Relaxed point defects in Al4C3 (R-3m)

Each is one defect in a periodic cell, named by the atoms that it adds and removes. Nearby atoms may have rearranged, and its site needn't be the most stable one. Unless it was free, the lattice is the bulk crystal's, which may come from another functional.

One interstitial C atom (Al36C28, charge -1, atomic moments summing to 0.5 μB), relaxed in r2SCAN:
64
Lattice="-1.6686 4.8169 -8.3158 -3.3372 3.8535 8.3158 5.0059 8.6704 0" pbc="T T T"
C 1.655 10.563 -8.302
C -0.039 5.76 -5.384
C 3.311 11.543 -5.397
C 1.571 8.672 -5.339
Al -1.702 4.801 -5.06
Al -0.062 7.691 -5.023
Al 1.624 10.598 -5.016
Al 1.659 8.641 -3.273
Al 3.346 11.549 -3.265
Al 1.661 14.465 -3.266
Al -0.02 5.769 -3.227
Al -1.701 8.676 -3.218
Al 0.029 11.576 -2.999
C -1.683 4.809 -2.903
C -3.37 7.718 -2.908
C -0.028 7.696 -2.89
C 1.713 10.568 -2.95
C -0.004 13.537 -2.945
C -1.661 10.599 -2.809
Al -0.028 1.934 -0.979
Al -1.637 4.837 -0.992
Al 1.649 4.797 -0.984
Al -3.344 7.68 -0.979
Al -0.028 7.697 -0.984
Al 3.303 7.688 -0.967
Al 1.82 10.581 -1.043
Al 0.068 13.628 -1.036
Al -1.802 10.514 -0.874
C 0.478 11.832 -0.438
C -1.594 2.883 0.018
C 1.54 2.869 0.011
C -0.01 5.774 0.007
C -3.305 5.852 0.016
C -1.755 8.57 0.014
C 4.962 8.648 0.023
C 1.628 8.676 0.012
C -0.532 11.261 0.465
Al 1.748 12.577 0.903
Al -0.026 3.819 1.009
Al -1.715 6.742 1.009
Al 1.649 6.734 0.994
Al -3.424 9.586 1.022
Al 3.302 9.624 1.013
Al -0.027 15.395 1.013
Al -0.122 9.464 1.063
Al -1.874 12.512 1.071
C 1.607 12.493 2.838
C -0.049 3.858 2.938
C -1.691 6.704 2.938
C 1.646 6.733 2.899
C 3.304 9.624 2.919
C -0.05 9.556 2.971
Al -0.084 11.517 3.025
Al -1.713 2.892 3.246
Al -3.359 5.746 3.247
Al 0.017 5.791 3.293
Al -1.714 8.627 3.293
Al 1.644 8.634 3.298
Al -0.03 9.643 5.044
Al -1.678 6.714 5.099
Al 1.598 12.485 5.051
C -3.342 5.748 5.407
C -1.689 8.652 5.425
C -0.032 11.543 5.444
